Relaxed structures: Fm-3m NaF(100) on P42/m PdS(001)

8 cells of NaF(100) on 2 of PdS(001), with [010] along [110]; the film is strained by +0.3% and +0.3% in the plane and +0.1% along its normal. The learned potential PET-MAD placed the film on the substrate, for up to three pairs of terminations. DFT then relaxed up to 6 Å on each side of the interface, with the rest of the substrate held and the rest of the film rigid, and the same atoms of each slab alone.

The interface (64 F, 64 Na, 56 Pd and 56 S atoms), relaxed in r2SCAN+rVV10:
240
Lattice="6.4478 6.4478 0 -6.4478 6.4478 0 0 0 53.76" pbc="T T F"
Pd -2.421 5.807 6.815
Pd -3.042 3.174 7.23
Pd 3.247 3.256 7.175
S -0.838 4.191 7.238
S 2.305 5.372 7.404
S -4.455 5.189 7.532
S 4.331 7.507 7.505
Pd -0.005 0.051 7.633
Pd 0.211 6.353 7.566
S -1.878 7.766 7.685
S 1.319 1.99 7.792
S 1.331 8.425 7.797
S -1.2 10.928 7.79
Pd 0.001 3.245 9.23
Pd 0.03 9.654 9.313
Pd -3.1 4.891 9.41
Pd 3.51 4.945 9.375
Pd 3.013 7.947 9.406
Pd -3.446 8.016 9.431
S -1.254 4.435 10.803
S 1.186 2.03 10.855
S 1.229 8.422 10.881
S -1.199 10.885 10.874
Pd -0.014 6.425 11.013
Pd -6.44 6.451 11.038
S -4.461 5.212 11.198
S 1.987 5.209 11.152
S -1.981 7.683 11.19
S 4.48 7.674 11.187
Pd -1.661 3.022 12.677
Pd 1.661 3.426 12.677
Pd -3.224 6.448 12.677
Pd 3.224 6.448 12.677
Pd -1.661 9.47 12.677
Pd 1.661 9.874 12.677
S -4.464 5.201 14.192
S 1.984 5.201 14.192
S -1.984 7.695 14.192
S 4.464 7.695 14.192
Pd 0 0 14.331
Pd 0 6.448 14.331
S 1.247 1.984 14.47
S -1.247 4.464 14.47
S 1.247 8.431 14.47
S -1.247 10.912 14.47
Pd 0 3.224 15.985
Pd -3.022 4.787 15.985
Pd 3.426 4.787 15.985
Pd -3.426 8.108 15.985
Pd 3.022 8.108 15.985
Pd 0 9.672 15.985
S 1.247 1.984 17.5
S -1.247 4.464 17.5
S 1.247 8.431 17.5
S -1.247 10.912 17.5
Pd 0 0 17.639
Pd 0 6.448 17.639
S -4.464 5.201 17.778
S 1.984 5.201 17.778
S -1.984 7.695 17.778
S 4.464 7.695 17.778
Pd -1.661 3.022 19.293
Pd 1.661 3.426 19.293
Pd -3.224 6.448 19.293
Pd 3.224 6.448 19.293
Pd -1.661 9.47 19.293
Pd 1.661 9.874 19.293
S -4.464 5.201 20.808
S 1.984 5.201 20.808
S -1.984 7.695 20.808
S 4.464 7.695 20.808
Pd 0 0 20.947
Pd 0 6.448 20.947
S 1.247 1.984 21.085
S -1.247 4.464 21.085
S 1.247 8.431 21.085
S -1.247 10.912 21.085
Pd 0 3.224 22.6
Pd -3.022 4.787 22.6
Pd 3.426 4.787 22.6
Pd -3.426 8.108 22.6
Pd 3.022 8.108 22.6
Pd 0 9.672 22.6
S 1.239 1.954 24.061
S -1.248 4.467 24.116
S 1.23 8.426 24.114
S -1.245 10.896 24.135
Pd -0.021 6.455 24.231
Pd 0.006 12.872 24.248
S -4.454 5.191 24.443
S 1.982 5.251 24.35
S -2.012 7.669 24.447
S 4.467 7.676 24.384
Pd 1.535 3.46 25.757
Pd -1.513 2.97 25.879
Pd 3.224 6.443 25.909
Pd -1.517 9.416 25.938
Pd 1.513 9.869 25.917
Pd -3.216 6.408 26.01
S 1.989 5.146 27.39
S 4.456 7.681 27.419
S 1.24 1.936 27.478
S -4.477 5.105 27.525
S -1.954 7.693 27.522
Pd 0.036 6.411 27.727
Pd -0.054 12.802 27.662
S -1.164 4.306 27.833
S 1.161 8.495 27.809
S -1.193 10.747 27.863
Pd 3.177 3.217 28.136
Pd 3.215 9.556 28.183
Pd 0.249 3.007 29.074
F -0.059 0.251 30.933
F -3.294 3.395 30.9
F 3.09 3.377 30.944
Na -4.938 5.001 30.852
Na 4.769 5.007 30.872
Na -1.745 5.068 30.938
F -0.083 6.598 30.924
Na -1.659 8.238 30.863
Na 1.498 8.24 30.873
Na 1.577 5.086 30.961
F -3.288 6.603 30.991
F 3.143 6.619 30.974
Na 4.681 8.177 30.982
F -0.085 9.858 31.007
Na 1.651 1.672 31.136
F -0.145 3.475 31.082
Na -0.091 0.16 33.242
F -1.692 1.792 33.242
Na -3.322 3.401 33.215
Na 3.159 3.409 33.246
F -4.917 5.022 33.212
F -1.695 5.002 33.243
F 1.526 5.003 33.24
F 4.748 5.019 33.218
Na -0.087 6.629 33.217
Na 3.136 6.623 33.245
F -1.705 8.231 33.217
F 1.532 8.23 33.215
Na -0.083 9.846 33.23
F 1.527 1.79 33.301
Na -0.091 3.407 33.322
Na -3.289 6.604 33.269
F -0.086 0.172 35.526
Na -1.702 1.783 35.533
F -3.31 3.398 35.516
F 3.143 3.4 35.528
Na -4.921 5.008 35.52
Na -1.699 5.01 35.536
Na 1.53 5.014 35.533
Na 4.753 5.01 35.524
F -3.306 6.619 35.536
F -0.085 6.621 35.517
F 3.139 6.621 35.527
Na -1.694 8.234 35.521
Na 1.526 8.234 35.517
F -0.085 9.846 35.52
Na 1.531 1.782 35.553
F -0.085 3.398 35.554
Na -0.084 0.173 37.818
F -1.696 1.785 37.818
F 1.528 1.785 37.818
Na -3.308 3.397 37.818
Na -0.084 3.397 37.818
Na 3.139 3.397 37.818
F -4.92 5.009 37.818
F -1.696 5.009 37.818
F 1.528 5.009 37.818
F 4.752 5.009 37.818
Na -3.308 6.621 37.818
Na -0.084 6.621 37.818
Na 3.139 6.621 37.818
F -1.696 8.233 37.818
F 1.527 8.233 37.818
Na -0.084 9.845 37.818
F -0.084 0.173 40.094
Na -1.696 1.785 40.094
Na 1.528 1.785 40.094
F -3.308 3.397 40.094
F -0.084 3.397 40.094
F 3.139 3.397 40.094
Na -4.92 5.009 40.094
Na -1.696 5.009 40.094
Na 1.528 5.009 40.094
Na 4.752 5.009 40.094
F -3.308 6.621 40.094
F -0.084 6.621 40.094
F 3.139 6.621 40.094
Na -1.696 8.233 40.094
Na 1.527 8.233 40.094
F -0.084 9.845 40.094
Na -0.084 0.173 42.37
F -1.696 1.785 42.37
F 1.528 1.785 42.37
Na -3.308 3.397 42.37
Na -0.084 3.397 42.37
Na 3.139 3.397 42.37
F -4.92 5.009 42.37
F -1.696 5.009 42.37
F 1.528 5.009 42.37
F 4.752 5.009 42.37
Na -3.308 6.621 42.37
Na -0.084 6.621 42.37
Na 3.139 6.621 42.37
F -1.696 8.233 42.37
F 1.527 8.233 42.37
Na -0.084 9.845 42.37
F -0.077 0.177 44.657
Na -1.691 1.788 44.663
Na 1.534 1.788 44.663
F -3.301 3.401 44.657
F -0.077 3.401 44.657
F 3.147 3.401 44.657
Na -4.914 5.012 44.663
Na -1.691 5.012 44.663
Na 1.533 5.012 44.663
Na 4.757 5.012 44.663
F -3.301 6.625 44.657
F -0.077 6.625 44.657
F 3.147 6.625 44.657
Na -1.69 8.236 44.663
Na 1.534 8.236 44.663
F -0.077 9.848 44.657
Na -0.084 0.171 46.935
Na -3.308 3.395 46.935
Na -0.084 3.394 46.935
Na 3.14 3.395 46.935
Na -3.308 6.618 46.935
Na -0.084 6.618 46.935
Na 3.14 6.618 46.935
Na -0.084 9.842 46.935
F -1.694 1.783 46.971
F 1.53 1.783 46.971
F -4.918 5.007 46.971
F -1.694 5.007 46.971
F 1.53 5.007 46.971
F 4.754 5.007 46.971
F -1.694 8.231 46.971
F 1.53 8.231 46.971

The strained slab of Fm-3m NaF(100) alone (64 F and 64 Na atoms), relaxed in r2SCAN+rVV10:
128
Lattice="6.4478 6.4478 0 -6.4478 6.4478 0 0 0 30.24" pbc="T T F"
F -0.084 0.171 7.116
Na -1.696 1.782 7.132
Na 1.527 1.782 7.131
F -3.308 3.393 7.115
F -0.084 3.394 7.115
F 3.139 3.393 7.115
Na -4.92 5.006 7.132
Na -1.698 5.005 7.132
Na 1.527 5.005 7.131
Na 4.752 5.005 7.131
F -3.309 6.618 7.115
F -0.086 6.617 7.115
F 3.139 6.617 7.114
Na -1.698 8.229 7.131
Na 1.526 8.229 7.132
F -0.084 9.842 7.115
Na -0.084 0.172 9.411
F -1.697 1.785 9.414
F 1.527 1.785 9.414
Na -3.309 3.396 9.409
Na -0.086 3.397 9.409
Na 3.138 3.396 9.41
F -4.92 5.008 9.413
F -1.697 5.008 9.414
F 1.528 5.009 9.414
F 4.752 5.009 9.413
Na -3.311 6.622 9.41
Na -0.086 6.619 9.411
Na 3.139 6.621 9.409
F -1.697 8.233 9.414
F 1.527 8.232 9.413
Na -0.086 9.845 9.411
F -0.085 0.173 11.701
Na -1.698 1.784 11.703
Na 1.525 1.786 11.702
F -3.31 3.397 11.702
F -0.086 3.397 11.702
F 3.139 3.397 11.702
Na -4.923 5.008 11.703
Na -1.699 5.009 11.703
Na 1.526 5.008 11.702
Na 4.75 5.008 11.702
F -3.31 6.621 11.702
F -0.086 6.621 11.702
F 3.139 6.621 11.702
Na -1.698 8.232 11.702
Na 1.525 8.232 11.702
F -0.086 9.845 11.702
Na -0.085 0.173 13.99
F -1.697 1.785 13.99
F 1.527 1.785 13.99
Na -3.309 3.397 13.99
Na -0.085 3.397 13.99
Na 3.139 3.397 13.99
F -4.921 5.009 13.99
F -1.697 5.009 13.99
F 1.527 5.009 13.99
F 4.751 5.009 13.99
Na -3.309 6.621 13.99
Na -0.085 6.621 13.99
Na 3.139 6.621 13.99
F -1.697 8.233 13.99
F 1.527 8.233 13.99
Na -0.085 9.845 13.99
F -0.085 0.173 16.267
Na -1.697 1.785 16.267
Na 1.527 1.785 16.267
F -3.309 3.397 16.267
F -0.085 3.397 16.267
F 3.139 3.397 16.267
Na -4.921 5.009 16.267
Na -1.697 5.009 16.267
Na 1.527 5.009 16.267
Na 4.751 5.009 16.267
F -3.309 6.621 16.267
F -0.085 6.621 16.267
F 3.139 6.621 16.267
Na -1.697 8.233 16.267
Na 1.527 8.233 16.267
F -0.085 9.845 16.267
Na -0.085 0.173 18.543
F -1.697 1.785 18.543
F 1.527 1.785 18.543
Na -3.309 3.397 18.543
Na -0.085 3.397 18.543
Na 3.139 3.397 18.543
F -4.921 5.009 18.543
F -1.697 5.009 18.543
F 1.527 5.009 18.543
F 4.751 5.009 18.543
Na -3.309 6.621 18.543
Na -0.085 6.621 18.543
Na 3.139 6.621 18.543
F -1.697 8.233 18.543
F 1.527 8.233 18.543
Na -0.085 9.845 18.543
F -0.078 0.177 20.829
Na -1.691 1.788 20.835
Na 1.533 1.788 20.835
F -3.302 3.401 20.829
F -0.078 3.401 20.829
F 3.146 3.401 20.829
Na -4.915 5.012 20.835
Na -1.691 5.012 20.835
Na 1.533 5.012 20.835
Na 4.757 5.012 20.835
F -3.302 6.625 20.829
F -0.078 6.625 20.829
F 3.146 6.625 20.829
Na -1.691 8.236 20.835
Na 1.533 8.236 20.835
F -0.078 9.849 20.829
Na -0.085 0.171 23.108
F -1.695 1.784 23.143
F 1.529 1.784 23.143
Na -3.309 3.395 23.108
Na -0.085 3.395 23.108
Na 3.139 3.395 23.108
F -4.919 5.008 23.143
F -1.695 5.008 23.143
F 1.529 5.008 23.143
F 4.753 5.008 23.143
Na -3.309 6.619 23.108
Na -0.085 6.619 23.108
Na 3.139 6.619 23.108
F -1.695 8.231 23.143
F 1.529 8.231 23.143
Na -0.085 9.843 23.108
